Relaxed structures: WS2 on TiNBr

In the stack, the two sheets are strained by up to about 3% to share a cell.

The stack (Br16N16S24Ti16W12), relaxed in r2SCAN+rVV10:
84
Lattice="8.4626 0 0 -2.828 12.4077 0 0 0 26.0954" pbc="T T F"
Br 6.699 0.777 6.998
Br 3.172 2.326 6.998
Br -0.354 3.878 6.998
Br 4.581 5.428 6.999
Br 1.054 6.98 6.998
Br 5.989 8.53 6.998
Br 2.463 10.082 6.998
Br -1.064 11.631 6.998
Ti 2.468 0.774 8.97
Ti 7.404 2.328 8.97
Ti 3.876 3.876 8.97
Ti 0.35 5.43 8.97
Ti 5.285 6.978 8.97
Ti 1.759 8.532 8.97
Ti -1.769 10.08 8.97
Ti 3.168 11.634 8.97
N 4.232 0 9.422
N 0.705 1.552 9.422
N 5.64 3.102 9.422
N 2.113 4.653 9.423
N -1.414 6.204 9.423
N 3.522 7.755 9.423
N -0.005 9.305 9.423
N 4.93 10.856 9.423
N 6.7 0.776 10.057
N 3.172 2.326 10.058
N -0.355 3.878 10.058
N 4.58 5.428 10.058
N 1.054 6.98 10.058
N 5.99 8.53 10.058
N 2.463 10.082 10.057
N -1.065 11.632 10.057
Ti 0 0 10.509
Ti 4.936 1.551 10.508
Ti 1.409 3.102 10.509
Ti 6.344 4.654 10.509
Ti 2.817 6.205 10.511
Ti -0.709 7.755 10.511
Ti 4.227 9.306 10.511
Ti 0.699 10.857 10.509
Br 0.703 1.547 12.477
Br 5.635 3.104 12.479
Br 2.11 4.656 12.486
Br -1.411 6.205 12.487
Br 3.526 7.756 12.486
Br -0.004 9.309 12.486
Br 4.931 10.856 12.487
Br 1.405 12.403 12.482
S 3.912 0.867 15.974
S 0.859 1.902 15.981
S 6.267 2.93 15.98
S 3.209 3.961 15.971
S 0.147 4.996 15.968
S 5.553 6.03 15.969
S 2.496 7.063 15.969
S -0.559 8.099 15.968
S 4.849 9.133 15.968
S 1.793 10.168 15.965
S -1.266 11.203 15.965
S 4.141 12.239 15.968
W 0.312 0.164 17.532
W 5.718 1.197 17.535
W 2.662 2.232 17.537
W -0.396 3.266 17.538
W 5.01 4.299 17.534
W 1.953 5.331 17.531
W -1.103 6.367 17.53
W 4.303 7.401 17.53
W 1.246 8.435 17.529
W -1.81 9.469 17.529
W 3.596 10.503 17.528
W 0.539 11.536 17.529
S 3.914 0.86 19.094
S 0.856 1.896 19.097
S 6.262 2.932 19.097
S 3.206 3.964 19.094
S 0.15 5 19.093
S 5.556 6.033 19.092
S 2.499 7.065 19.091
S -0.558 8.101 19.092
S 4.848 9.136 19.091
S 1.792 10.167 19.09
S -1.264 11.201 19.091
S 4.142 12.235 19.092
